Relaxed structures from a DFT study of Hf on C's site in SiC (P63mc)

They can include metastable forms and reference structures, such as a clean host or a free molecule. Learned potentials proposed many of the starting structures, and made any amorphous part.

A periodic cell (C47HfSi48, charge +5, atomic moments summing to 0.6 μB), relaxed in r2SCAN:
96
Lattice="0 0 10.0772 9.2335 5.3309 0 0 10.6619 0" pbc="T T T"
Si 1.544 2.692 0.015
Si 4.595 2.653 0.007
Si 0.015 5.336 0.02
Si 3.065 5.342 0.011
Si 1.572 8.005 0.001
Si 4.628 8.007 0.019
Si 7.719 8.021 0.001
Si 6.159 10.644 0.011
Si 3.103 10.653 0.015
Hf 8.588 15.617 1.107
C 1.585 2.689 1.903
C 4.632 2.674 1.891
C 0.017 5.35 1.902
C 6.208 5.33 1.881
C 3.074 5.371 1.891
C 7.74 7.924 1.893
C 4.641 8.003 1.901
C 1.498 8.075 1.894
C 6.186 10.636 1.891
C 3.12 10.691 1.903
C 7.718 13.372 1.881
Si 3.11 1.797 2.547
Si 4.568 4.439 2.53
Si 1.553 4.476 2.545
Si 3.103 7.142 2.548
Si 4.653 9.769 2.545
Si 7.737 9.776 2.548
Si 6.128 12.398 2.53
Si 0.104 1.862 2.634
Si 0.015 7.112 2.562
Si 6.167 7.119 2.562
Si 1.668 9.819 2.637
Si 7.227 4.172 2.919
C 3.094 1.786 4.43
C 1.551 4.456 4.423
C 4.626 4.451 4.419
C 0.003 7.117 4.442
C 3.085 7.124 4.424
C 6.164 7.106 4.441
C 4.634 9.777 4.423
C 7.712 9.772 4.424
C 6.167 12.442 4.419
C 0.022 1.783 4.485
C 1.555 9.789 4.487
C 7.667 4.426 4.619
Si 3.076 5.348 5.05
Si 6.17 10.652 5.05
Si 0.022 0.013 5.065
Si 1.58 2.699 5.052
Si 4.624 2.669 5.055
Si 0.015 5.326 5.058
Si 6.098 5.366 5.117
Si 1.555 7.984 5.054
Si 4.62 8.011 5.058
Si 7.692 8.016 5.054
Si 3.127 10.681 5.053
Si 7.697 13.259 5.117
C 1.565 2.714 6.925
C 4.623 2.669 6.937
C 0.011 5.33 6.942
C 3.085 5.344 6.936
C 1.564 7.984 6.936
C 4.622 8.006 6.942
C 7.697 8.024 6.935
C 3.133 10.661 6.925
C 6.171 10.662 6.936
C 0.013 0.007 7.036
C 6.112 5.334 6.969
C 7.675 13.288 6.969
Si 1.722 0.994 7.482
Si 7.571 6.294 7.494
Si 0.003 8.739 7.494
Si 6.14 3.544 7.562
Si 0.015 3.569 7.572
Si 3.106 3.586 7.573
Si 1.549 6.204 7.573
Si 4.583 6.247 7.579
Si 3.099 8.89 7.572
Si 6.148 8.901 7.572
Si 7.702 11.507 7.579
Si 4.659 11.558 7.573
Si 0.085 0.05 8.914
C 1.583 0.914 9.434
C 6.138 3.543 9.449
C 7.698 6.205 9.432
C 9.223 14.225 9.431
C 0.014 3.557 9.465
C 3.081 3.566 9.467
C 1.536 6.238 9.468
C 4.6 6.238 9.47
C 3.087 8.895 9.465
C 6.171 8.873 9.467
C 4.629 11.546 9.467
C 7.703 11.526 9.47
Si 6.077 5.304 10.023
Si 7.631 13.272 10.023

A periodic cell (C47HfSi48), relaxed in r2SCAN:
96
Lattice="0 0 10.0772 9.2335 5.3309 0 0 10.6619 0" pbc="T T T"
Si 0.011 5.336 0.006
Si 1.546 7.997 0.025
Si 4.609 8.014 0
Si 3.088 10.668 0.005
Si 6.16 10.668 0.025
Si 7.706 13.312 0
Si 0.186 1.885 1.803
C 1.74 2.782 1.76
C 0.012 5.326 1.895
C 6.173 5.341 1.913
C 3.107 5.357 1.885
C 1.544 7.999 1.912
C 4.58 8.035 1.883
C 7.674 8.021 1.89
C 0.011 10.632 1.891
C 3.08 10.675 1.894
C 6.161 10.665 1.912
C 4.654 13.339 1.885
C 7.708 13.277 1.883
Si 4.618 4.443 2.534
Si 1.57 4.47 2.515
Si 0.02 7.095 2.536
Si 3.072 7.112 2.539
Si 6.056 7.148 2.49
Si 4.615 9.798 2.536
Si 6.157 12.433 2.539
Si 3.117 12.452 2.515
Si 7.68 14.999 2.489
Si 1.56 9.772 2.557
Si 7.704 9.793 2.558
Hf 8.235 6.534 3.721
C 3.046 1.764 4.394
C 1.514 4.422 4.394
C 4.601 4.433 4.419
C 0.005 7.114 4.424
C 3.088 7.078 4.428
C 6.116 7.118 4.424
C 4.625 9.776 4.424
C 6.135 12.463 4.428
C 7.685 15.066 4.424
C 1.609 9.691 4.454
C 7.659 9.875 4.455
Si 1.32 2.54 4.887
Si 4.578 2.659 5.035
Si 0.012 5.343 5.044
Si 3.053 5.301 5.035
Si 3.094 10.666 5.044
Si 6.115 5.307 5.084
Si 1.563 7.947 5.064
Si 4.608 8.004 5.061
Si 6.126 10.707 5.065
Si 7.697 13.316 5.061
Si 7.601 8.208 5.282
Si 0.136 10.475 5.278
C 1.49 2.637 6.876
C 4.612 2.663 6.915
C 0.005 5.336 6.929
C 3.074 5.328 6.915
C 6.158 5.332 6.941
C 1.54 7.978 6.95
C 4.605 8 6.949
C 3.085 10.663 6.929
C 7.693 13.315 6.949
C 6.141 10.672 6.95
C 7.648 8.044 7.087
C 0.017 10.598 7.085
Si 3.062 3.544 7.498
Si 0.012 3.568 7.572
Si 1.544 6.208 7.571
Si 4.61 6.22 7.566
Si 7.696 6.22 7.574
Si 0.006 8.831 7.629
Si 3.067 8.888 7.571
Si 6.111 8.917 7.63
Si 7.693 11.539 7.572
Si 1.557 11.553 7.571
Si 4.61 11.559 7.571
Si 6.153 14.209 7.566
C 0.03 3.586 9.442
C 3.126 3.581 9.381
C 1.582 11.56 9.442
C 1.552 6.223 9.468
C 4.628 6.234 9.462
C 7.687 6.215 9.456
C 0.009 8.866 9.498
C 3.073 8.893 9.463
C 6.143 8.902 9.498
C 7.7 11.541 9.463
C 4.627 11.559 9.468
C 6.174 14.218 9.462
Si 1.605 2.703 9.99
Si 0.017 0.032 10.069
Si 4.628 2.677 10.068
Si 3.093 5.336 10.068
Si 6.167 5.337 10.073
Si 7.731 7.995 10.069

A periodic cell (C47HfSi48, atomic moments summing to 0.9 μB), relaxed in r2SCAN:
96
Lattice="0 0 10.0772 9.2335 5.3309 0 0 10.6619 0" pbc="T T T"
Si 0.019 0.021 0.001
Si 0.011 5.337 0.008
Si 6.174 5.341 0.003
Si 1.548 7.992 0.024
Si 7.722 8.003 0.001
Si 3.088 10.668 0.008
Si 6.156 10.672 0.024
C 1.75 2.787 1.756
Si 0.215 1.901 1.913
C 0.011 5.328 1.896
C 3.112 5.354 1.884
C 6.191 5.351 1.923
C 1.549 7.987 1.907
C 4.568 8.032 1.877
C 7.665 8.049 1.904
C 0.031 10.61 1.904
C 3.081 10.673 1.895
C 6.153 10.676 1.907
C 4.654 13.345 1.884
C 7.702 13.267 1.877
Si 4.627 4.448 2.535
Si 1.573 4.472 2.513
Si 0.019 7.094 2.534
Si 3.073 7.106 2.533
Si 6.058 7.181 2.479
Si 4.614 9.797 2.534
Si 6.152 12.435 2.533
Si 3.12 12.453 2.512
Si 7.709 14.985 2.479
Si 1.565 9.752 2.558
Si 7.689 9.807 2.558
Hf 8.176 6.499 3.73
C 3.034 1.764 4.392
C 1.507 4.411 4.393
C 4.607 4.437 4.42
C 0.008 7.109 4.425
C 3.088 7.071 4.424
C 6.112 7.138 4.429
C 1.622 9.676 4.449
C 4.622 9.781 4.425
C 7.652 9.895 4.449
C 6.13 12.466 4.424
C 7.699 15.052 4.429
Si 1.317 2.538 4.9
Si 4.575 2.664 5.033
Si 0.01 5.343 5.043
Si 3.056 5.296 5.034
Si 3.094 10.664 5.042
Si 6.126 5.314 5.088
Si 1.566 7.938 5.063
Si 4.599 8.007 5.062
Si 6.12 10.714 5.063
Si 7.695 13.307 5.062
Si 7.605 8.228 5.247
Si 0.155 10.468 5.246
C 1.487 2.636 6.878
C 4.61 2.663 6.914
C 0.002 5.333 6.93
C 3.073 5.326 6.914
C 6.157 5.332 6.947
C 1.54 7.975 6.949
C 4.604 8.001 6.949
C 3.081 10.662 6.93
C 6.138 10.673 6.949
C 7.692 13.314 6.95
C 7.65 8.046 7.063
C 0.02 10.599 7.062
Si 3.061 3.544 7.499
Si 0.007 3.567 7.574
Si 1.543 6.206 7.571
Si 4.61 6.218 7.565
Si 7.701 6.223 7.566
Si 0.006 8.833 7.624
Si 3.066 8.888 7.57
Si 6.114 8.915 7.624
Si 1.554 11.55 7.573
Si 7.692 11.538 7.57
Si 4.607 11.56 7.57
Si 6.151 14.21 7.565
C 0.026 3.581 9.45
C 3.121 3.579 9.382
C 1.575 11.559 9.45
C 1.552 6.221 9.465
C 4.631 6.233 9.463
C 7.701 6.223 9.463
C 0.009 8.867 9.497
C 3.072 8.894 9.46
C 6.144 8.902 9.498
C 7.7 11.54 9.46
C 4.625 11.561 9.465
C 6.174 14.221 9.463
Si 1.6 2.701 9.992
Si 4.628 2.678 10.068
Si 3.095 5.334 10.068
Si 4.604 8.012 10.075
Si 7.702 13.309 10.075

A periodic cell (C47HfSi48, charge +4), relaxed in r2SCAN:
96
Lattice="0 0 10.0772 9.2335 5.3309 0 0 10.6619 0" pbc="T T T"
Si 1.561 7.994 0.014
Si 6.167 10.678 0.014
C 1.77 2.797 1.735
C 0.026 0.034 1.879
C 0.028 5.328 1.89
C 3.128 5.369 1.88
C 6.194 5.351 1.917
C 1.549 8.011 1.903
C 7.739 7.999 1.879
C 4.576 8.051 1.873
C 3.091 10.684 1.89
C 6.176 10.659 1.903
C 4.677 13.348 1.88
C 7.723 13.26 1.873
Si 0.309 1.956 2.136
Si 6.055 7.176 2.377
Si 7.703 14.978 2.376
Si 4.627 4.446 2.528
Si 1.595 4.503 2.494
Si 0.037 7.092 2.528
Si 3.076 7.123 2.522
Si 1.573 9.78 2.525
Si 4.623 9.811 2.528
Si 7.719 9.796 2.526
Si 6.168 12.425 2.522
Si 3.158 12.454 2.494
Hf 8.054 6.42 3.671
C 3.061 1.771 4.382
C 1.528 4.43 4.382
C 4.608 4.435 4.414
C 0.01 7.104 4.418
C 3.088 7.101 4.412
C 1.578 9.76 4.43
C 4.619 9.782 4.418
C 7.704 9.812 4.43
C 6.154 12.445 4.412
C 6.148 7.133 4.457
C 7.712 15.079 4.457
Si 1.495 2.64 4.976
Si 4.6 2.66 5.045
Si 3.068 5.317 5.045
Si 0.027 5.34 5.058
Si 6.077 5.283 5.129
Si 1.552 7.947 5.068
Si 4.572 8.029 5.075
Si 3.099 10.679 5.057
Si 6.12 10.696 5.068
Si 7.701 13.268 5.074
Si 7.489 8.241 5.308
Si 0.107 10.353 5.31
C 1.509 2.646 6.884
C 0.011 5.333 6.932
C 3.08 5.337 6.913
C 1.542 7.992 6.941
C 4.614 8.002 6.947
C 3.086 10.667 6.931
C 6.156 10.663 6.941
C 4.624 13.322 6.913
C 7.699 13.318 6.947
C 6.155 5.328 6.964
C 7.675 8.019 7.06
C 0.011 10.629 7.061
Si 3.094 3.561 7.508
Si 0.026 3.576 7.578
Si 1.551 6.213 7.572
Si 4.606 6.224 7.574
Si 7.684 6.21 7.601
Si 0.008 8.824 7.63
Si 3.072 8.894 7.572
Si 6.111 8.918 7.629
Si 7.701 11.537 7.572
Si 1.572 11.558 7.577
Si 4.619 11.56 7.572
Si 6.157 14.2 7.575
C 3.141 3.588 9.383
C 1.569 0.91 9.454
C 0.035 3.566 9.455
C 1.56 6.226 9.462
C 4.639 6.24 9.463
C 7.711 6.226 9.471
C 0.018 8.872 9.493
C 3.079 8.901 9.456
C 6.157 8.903 9.493
C 7.712 11.54 9.456
C 4.635 11.561 9.461
C 6.186 14.221 9.463
Si 1.631 2.716 9.962
Si 7.713 8.011 10.035
Si 0.025 10.667 10.035
Si 0.023 5.34 10.076
Si 3.104 5.346 10.062
Si 6.173 5.338 10.055
Si 4.606 8.019 10.056
Si 3.099 10.674 10.075
Si 4.644 13.339 10.061
Si 7.71 13.303 10.056

A periodic cell (C47HfSi48, charge +4, atomic moments summing to 1.3 μB), relaxed in r2SCAN:
96
Lattice="0 0 10.0772 9.2335 5.3309 0 0 10.6619 0" pbc="T T T"
Si 0.021 5.346 0.003
Si 1.562 7.992 0.013
Si 3.103 10.669 0.003
Si 6.166 10.68 0.013
C 1.724 2.771 1.772
C 0.021 0.025 1.885
Si 0.225 1.904 1.939
C 0.023 5.332 1.893
C 6.186 5.346 1.917
C 3.113 5.356 1.888
C 1.547 8.008 1.9
C 4.578 8.043 1.874
C 7.729 7.998 1.885
C 3.093 10.678 1.893
C 6.172 10.659 1.9
C 4.658 13.341 1.888
C 7.717 13.267 1.874
Si 6.044 7.16 2.41
Si 7.685 14.978 2.41
Si 4.617 4.441 2.533
Si 1.575 4.491 2.509
Si 0.033 7.098 2.531
Si 3.071 7.114 2.528
Si 1.586 9.77 2.532
Si 4.626 9.804 2.531
Si 7.717 9.813 2.532
Si 3.139 12.442 2.509
Si 6.16 12.426 2.528
Hf 8.068 6.433 3.706
C 3.052 1.767 4.396
C 1.52 4.422 4.396
C 4.606 4.434 4.418
C 0.017 7.115 4.42
C 3.094 7.087 4.417
C 6.153 7.14 4.444
C 1.619 9.717 4.427
C 4.632 9.782 4.42
C 7.687 9.868 4.427
C 6.147 12.459 4.416
C 7.721 15.083 4.443
Si 1.511 2.648 5.031
Si 4.6 2.663 5.05
Si 3.07 5.316 5.05
Si 6.078 5.284 5.126
Si 0.023 5.355 5.059
Si 1.57 7.942 5.065
Si 4.58 8.024 5.071
Si 3.112 10.667 5.058
Si 6.126 10.712 5.065
Si 7.702 13.278 5.071
Si 7.545 8.275 5.268
Si 0.168 10.388 5.267
C 1.521 2.653 6.916
C 0.012 5.337 6.935
C 3.083 5.335 6.921
C 1.549 7.989 6.942
C 4.618 8.001 6.944
C 3.091 10.666 6.935
C 6.156 10.67 6.942
C 4.624 13.326 6.921
C 7.701 13.323 6.944
C 6.158 5.33 6.96
C 7.683 8.026 7.04
C 0.022 10.633 7.039
Si 3.101 3.565 7.525
Si 0.025 3.58 7.579
Si 1.553 6.215 7.575
Si 4.609 6.227 7.575
Si 7.693 6.216 7.577
Si 0.013 8.83 7.612
Si 3.076 8.892 7.571
Si 6.117 8.92 7.612
Si 7.702 11.541 7.571
Si 1.576 11.555 7.579
Si 4.623 11.56 7.575
Si 6.16 14.202 7.575
C 3.14 3.588 9.404
C 1.568 0.905 9.461
C 0.031 3.567 9.461
C 1.56 6.224 9.464
C 4.637 6.237 9.466
C 7.71 6.226 9.459
C 0.017 8.867 9.485
C 3.08 8.899 9.457
C 6.151 8.904 9.485
C 7.71 11.542 9.457
C 4.633 11.562 9.464
C 6.183 14.221 9.466
Si 1.63 2.716 9.962
Si 7.698 8.016 10.013
Si 0.021 10.651 10.013
Si 3.101 5.347 10.072
Si 6.169 5.336 10.057
Si 4.605 8.015 10.06
Si 4.644 13.335 10.072
Si 7.707 13.304 10.06

A periodic cell (C47HfSi48, charge -2), relaxed in r2SCAN:
96
Lattice="0 0 10.0772 9.2335 5.3309 0 0 10.6619 0" pbc="T T T"
Si 0.018 0.071 0.024
Si 0.009 5.337 0.011
Si 6.177 5.343 0.004
Si 1.544 7.996 0.03
Si 4.607 8.011 0.001
Si 7.765 7.977 0.024
Si 3.087 10.666 0.011
Si 6.157 10.666 0.03
Si 7.702 13.312 0.001
Si 0.152 1.865 1.744
C 1.728 2.774 1.783
C 4.644 2.683 1.886
C 0.003 5.323 1.9
C 3.107 5.345 1.886
C 6.195 5.353 1.922
C 1.551 7.973 1.912
C 4.555 8.025 1.873
C 7.615 8.082 1.919
C 0.035 10.55 1.919
C 3.073 10.668 1.9
C 6.142 10.685 1.911
C 7.69 13.259 1.873
Si 3.101 1.794 2.519
Si 1.565 4.454 2.519
Si 4.631 4.45 2.538
Si 0.011 7.094 2.534
Si 3.072 7.098 2.531
Si 6.053 7.196 2.503
Si 4.611 9.791 2.533
Si 6.144 12.438 2.531
Si 7.721 14.973 2.503
Si 1.553 9.737 2.573
Si 7.67 9.805 2.573
Hf 8.25 6.543 3.688
C 3.049 1.77 4.399
C 1.519 4.421 4.399
C 4.625 4.447 4.421
C 0.01 7.105 4.425
C 3.092 7.077 4.425
C 6.106 7.149 4.413
C 4.62 9.785 4.425
C 6.136 12.467 4.425
C 7.707 15.042 4.413
C 1.614 9.68 4.464
C 7.651 9.885 4.464
Si 1.301 2.529 4.885
Si 4.584 2.671 5.03
Si 0.012 5.339 5.039
Si 3.067 5.301 5.03
Si 3.091 10.668 5.039
Si 6.179 5.344 5.068
Si 1.566 7.943 5.064
Si 4.614 8.006 5.054
Si 6.124 10.711 5.064
Si 7.701 13.32 5.054
Si 7.619 8.18 5.255
Si 0.121 10.504 5.254
C 1.489 2.637 6.88
C 4.611 2.667 6.915
C 0.004 5.338 6.925
C 3.077 5.325 6.916
C 6.163 5.335 6.933
C 4.607 8.004 6.949
C 3.085 10.662 6.925
C 7.697 13.315 6.95
C 1.543 7.971 6.952
C 6.136 10.678 6.952
C 7.645 8.06 7.077
C 0.031 10.588 7.077
Si 3.058 3.542 7.505
Si 7.707 6.226 7.543
Si 0.006 3.572 7.571
Si 6.155 3.557 7.56
Si 1.545 6.206 7.571
Si 4.62 6.217 7.56
Si 0.012 8.833 7.636
Si 3.067 8.891 7.57
Si 6.117 8.921 7.637
Si 1.558 11.546 7.571
Si 7.694 11.538 7.57
Si 4.608 11.562 7.571
C 0.031 3.602 9.434
C 3.113 3.574 9.39
C 7.683 6.213 9.437
C 1.596 11.553 9.434
C 1.553 6.223 9.468
C 4.629 6.23 9.461
C 0.008 8.872 9.506
C 3.072 8.893 9.461
C 6.148 8.898 9.506
C 7.699 11.541 9.461
C 4.627 11.561 9.468
C 6.171 14.221 9.461
Si 1.573 2.686 10.012
Si 4.623 2.679 10.073
Si 3.093 5.33 10.073

A periodic cell (C47HfSi48, charge -2, atomic moments summing to 0.9 μB), relaxed in r2SCAN:
96
Lattice="0 0 10.0772 9.2335 5.3309 0 0 10.6619 0" pbc="T T T"
Si 0.018 0.068 0.017
Si 0.012 5.338 0.006
Si 1.551 7.998 0.026
Si 4.62 8.009 0.011
Si 7.764 7.975 0.016
Si 3.092 10.665 0.006
Si 6.165 10.669 0.026
Si 7.709 13.321 0.011
Si 0.171 1.873 1.752
C 1.744 2.781 1.772
C 0.01 5.331 1.896
C 6.144 5.321 1.868
C 3.1 5.354 1.88
C 1.561 7.984 1.908
C 4.6 8.016 1.892
C 7.65 8.05 1.909
C 0.027 10.593 1.91
C 3.086 10.666 1.895
C 6.159 10.684 1.908
C 4.65 13.331 1.881
C 7.706 13.3 1.892
Si 4.617 4.44 2.509
Si 1.57 4.462 2.518
Si 0.02 7.106 2.532
Si 3.091 7.106 2.533
Si 6.113 7.122 2.493
Si 4.628 9.788 2.532
Si 6.162 12.448 2.533
Si 3.112 12.452 2.517
Si 7.689 15.059 2.493
Si 1.561 9.752 2.556
Si 7.689 9.799 2.556
Hf 8.362 6.606 3.798
C 3.063 1.769 4.397
C 1.528 4.431 4.397
C 4.625 4.445 4.404
C 0.023 7.117 4.421
C 3.117 7.077 4.426
C 6.146 7.129 4.422
C 1.653 9.661 4.444
C 4.64 9.786 4.422
C 7.656 9.925 4.444
C 6.149 12.485 4.426
C 7.713 15.083 4.423
Si 1.314 2.535 4.899
Si 4.592 2.673 5.025
Si 0.023 5.35 5.034
Si 3.074 5.303 5.025
Si 3.108 10.669 5.034
Si 6.159 5.33 5.062
Si 1.587 7.938 5.061
Si 4.642 8.009 5.056
Si 6.131 10.729 5.062
Si 7.72 13.339 5.055
Si 7.563 8.266 5.276
Si 0.171 10.412 5.274
C 1.502 2.642 6.886
C 4.617 2.668 6.91
C 0.009 5.34 6.921
C 3.082 5.326 6.91
C 6.165 5.333 6.929
C 4.614 8.003 6.946
C 3.092 10.661 6.921
C 7.702 13.319 6.946
C 1.552 7.974 6.951
C 6.145 10.68 6.951
C 7.649 8.056 7.088
C 0.031 10.59 7.086
Si 3.066 3.545 7.504
Si 0.016 3.569 7.568
Si 1.552 6.206 7.568
Si 4.618 6.223 7.556
Si 7.71 6.225 7.557
Si 0.015 8.833 7.636
Si 3.078 8.887 7.57
Si 6.12 8.92 7.637
Si 7.699 11.546 7.57
Si 1.562 11.552 7.568
Si 4.614 11.563 7.569
Si 6.162 14.211 7.556
C 0.033 3.602 9.432
C 3.12 3.576 9.386
C 4.625 6.236 9.448
C 7.676 6.206 9.439
C 1.599 11.552 9.432
C 6.176 14.211 9.448
C 1.555 6.224 9.463
C 0.016 8.871 9.506
C 3.083 8.89 9.464
C 6.153 8.902 9.507
C 7.705 11.548 9.464
C 4.631 11.559 9.463
Si 1.58 2.687 10.007
Si 4.629 2.676 10.067
Si 3.095 5.333 10.067
Si 6.156 5.329 10.06

A periodic cell (C47HfSi48, charge -1, atomic moments summing to 0.5 μB), relaxed in r2SCAN:
96
Lattice="0 0 10.0772 9.2335 5.3309 0 0 10.6619 0" pbc="T T T"
Si 0.015 0.06 0.009
Si 0.005 5.335 0.005
Si 1.541 7.995 0.024
Si 4.607 8.01 0
Si 7.754 7.979 0.011
Si 3.084 10.664 0.004
Si 6.156 10.664 0.025
Si 7.702 13.313 -0.001
Si 0.161 1.869 1.734
C 1.728 2.774 1.777
C 0.002 5.321 1.895
C 3.101 5.349 1.883
C 6.179 5.343 1.916
C 1.545 7.982 1.908
C 4.565 8.027 1.878
C 7.639 8.049 1.912
C 0.02 10.586 1.909
C 3.072 10.668 1.894
C 6.147 10.674 1.909
C 4.644 13.338 1.884
C 7.696 13.267 1.879
Si 4.618 4.443 2.532
Si 1.563 4.457 2.516
Si 0.013 7.091 2.532
Si 3.069 7.102 2.532
Si 6.052 7.166 2.494
Si 4.609 9.793 2.532
Si 6.146 12.434 2.532
Si 3.103 12.452 2.516
Si 7.696 14.987 2.493
Si 1.554 9.748 2.561
Si 7.68 9.798 2.563
Hf 8.257 6.54 3.712
C 3.044 1.762 4.395
C 1.511 4.422 4.396
C 4.604 4.435 4.417
C 0.005 7.11 4.421
C 3.09 7.074 4.425
C 6.115 7.126 4.42
C 4.622 9.777 4.422
C 6.132 12.466 4.425
C 7.69 15.058 4.419
C 1.617 9.677 4.453
C 7.65 9.89 4.455
Si 1.307 2.534 4.887
Si 4.575 2.662 5.031
Si 0.008 5.343 5.039
Si 3.055 5.298 5.031
Si 3.092 10.663 5.038
Si 6.134 5.318 5.071
Si 1.564 7.941 5.062
Si 4.611 8.002 5.056
Si 6.12 10.711 5.063
Si 7.696 13.318 5.056
Si 7.6 8.212 5.263
Si 0.137 10.474 5.255
C 1.487 2.636 6.878
C 4.607 2.662 6.914
C 0 5.337 6.923
C 3.071 5.324 6.915
C 6.155 5.33 6.933
C 1.538 7.974 6.949
C 4.604 7.999 6.947
C 3.082 10.658 6.922
C 7.69 13.315 6.948
C 6.135 10.672 6.95
C 7.644 8.048 7.076
C 0.018 10.593 7.07
Si 3.055 3.541 7.504
Si 0.006 3.569 7.568
Si 1.541 6.205 7.57
Si 4.61 6.216 7.562
Si 7.696 6.22 7.561
Si 0.004 8.834 7.631
Si 3.065 8.886 7.569
Si 6.112 8.915 7.633
Si 1.554 11.547 7.567
Si 7.689 11.538 7.569
Si 4.605 11.558 7.57
Si 6.149 14.211 7.562
C 0.026 3.598 9.431
C 3.112 3.573 9.388
C 7.677 6.209 9.443
C 1.59 11.551 9.43
C 1.548 6.221 9.466
C 4.623 6.229 9.461
C 0.006 8.871 9.5
C 3.071 8.889 9.46
C 6.147 8.896 9.502
C 7.695 11.542 9.46
C 4.624 11.557 9.466
C 6.168 14.216 9.461
Si 1.577 2.687 10.003
Si 4.62 2.674 10.069
Si 3.087 5.329 10.069
Si 6.166 5.337 10.076

A periodic cell (C47HfSi48, charge +1, atomic moments summing to 0.5 μB), relaxed in r2SCAN:
96
Lattice="0 0 10.0772 9.2335 5.3309 0 0 10.6619 0" pbc="T T T"
Si 0.012 5.336 0.005
Si 1.549 7.99 0.021
Si 3.088 10.67 0.004
Si 6.155 10.674 0.021
C 1.745 2.784 1.73
C 0.018 5.335 1.891
C 6.187 5.349 1.918
C 3.115 5.358 1.881
C 1.55 7.999 1.906
C 4.58 8.036 1.876
C 7.716 8.029 1.886
C 0.039 10.665 1.886
C 3.091 10.676 1.89
C 6.163 10.67 1.906
C 4.659 13.346 1.881
C 7.711 13.277 1.875
Si 0.265 1.931 2.123
Si 4.627 4.449 2.535
Si 1.576 4.487 2.504
Si 0.025 7.098 2.534
Si 3.076 7.113 2.535
Si 6.066 7.171 2.464
Si 1.574 9.769 2.55
Si 4.62 9.801 2.534
Si 7.708 9.806 2.55
Si 3.135 12.449 2.504
Si 6.159 12.435 2.535
Si 7.704 14.996 2.465
Hf 8.12 6.467 3.76
C 3.028 1.764 4.385
C 1.503 4.406 4.386
C 4.6 4.433 4.419
C 0.006 7.108 4.423
C 3.082 7.072 4.423
C 6.102 7.138 4.43
C 1.613 9.684 4.444
C 4.619 9.78 4.423
C 7.654 9.883 4.444
C 6.127 12.46 4.422
C 7.693 15.043 4.429
Si 1.335 2.548 4.909
Si 4.574 2.661 5.034
Si 0.007 5.342 5.044
Si 3.052 5.296 5.034
Si 3.091 10.662 5.044
Si 6.108 5.303 5.102
Si 1.562 7.941 5.062
Si 4.588 8.008 5.064
Si 6.119 10.709 5.062
Si 7.69 13.297 5.064
Si 7.6 8.226 5.261
Si 0.151 10.466 5.259
C 1.483 2.633 6.875
C 4.609 2.661 6.912
C 0.002 5.33 6.931
C 3.07 5.326 6.912
C 1.537 7.976 6.946
C 4.601 8 6.949
C 3.078 10.663 6.931
C 6.137 10.67 6.946
C 7.69 13.311 6.949
C 6.155 5.33 6.954
C 7.648 8.043 7.069
C 0.017 10.598 7.068
Si 3.064 3.546 7.492
Si 0.004 3.565 7.575
Si 1.542 6.207 7.568
Si 4.606 6.22 7.565
Si 7.698 6.221 7.567
Si 0.003 8.828 7.62
Si 3.062 8.887 7.569
Si 6.108 8.915 7.62
Si 1.55 11.548 7.574
Si 7.689 11.535 7.569
Si 4.608 11.559 7.568
Si 6.151 14.205 7.565
C 3.126 3.582 9.377
C 1.561 0.903 9.457
C 0.024 3.566 9.457
C 1.552 6.22 9.463
C 4.631 6.235 9.462
C 7.708 6.227 9.468
C 0.008 8.86 9.494
C 3.069 8.896 9.458
C 6.138 8.904 9.494
C 7.7 11.537 9.458
C 4.624 11.562 9.462
C 6.176 14.22 9.462
Si 1.615 2.709 9.969
Si 4.632 2.678 10.064
Si 3.096 5.338 10.064
Si 6.172 5.341 10.074
Si 4.6 8.014 10.071
Si 7.699 8.013 10.058
Si 0.017 10.657 10.058
Si 7.702 13.304 10.071
